Relaxed structures from a DFT study of a free-standing 1.17 nm thick (10-10) film of Ru (P63/mmc); 10 atomic layers, both faces Ru-terminated and cut 0.78 Å above the next layer

They can include metastable forms, forms that only their symmetry keeps from distorting, and reference structures, such as a clean host or a free molecule. Many lattices were held, and may come from another functional.

A film (10 Ru atoms), relaxed in PBEsol:
10
Lattice="2.7087 0 0 0 4.2646 0 0 0 25.2" pbc="T T F"
Ru 1.354 1.066 7.685
Ru 0 3.198 8.343
Ru 0 1.066 9.886
Ru 1.354 3.198 10.641
Ru 1.354 1.066 12.222
Ru 0 3.198 12.978
Ru 0 1.066 14.559
Ru 1.354 3.198 15.314
Ru 1.354 1.066 16.857
Ru 0 3.198 17.515

A film (10 Ru atoms), relaxed in r2SCAN:
10
Lattice="2.7087 0 0 0 4.2646 0 0 0 25.2" pbc="T T F"
Ru 1.354 1.066 7.624
Ru 0 3.198 8.311
Ru 0 1.066 9.855
Ru 1.354 3.198 10.63
Ru 1.354 1.066 12.213
Ru 0 3.198 12.987
Ru 0 1.066 14.57
Ru 1.354 3.198 15.345
Ru 1.354 1.066 16.889
Ru 0 3.198 17.576

A film (10 Ru atoms, net moment 1.1 μB), relaxed in r2SCAN:
10
Lattice="2.7087 0 0 0 4.2646 0 0 0 25.2" pbc="T T F"
Ru 1.354 1.066 7.625
Ru 0 3.198 8.313
Ru 0 1.066 9.856
Ru 1.354 3.198 10.629
Ru 1.354 1.066 12.212
Ru 0 3.198 12.988
Ru 0 1.066 14.571
Ru 1.354 3.198 15.344
Ru 1.354 1.066 16.887
Ru 0 3.198 17.575
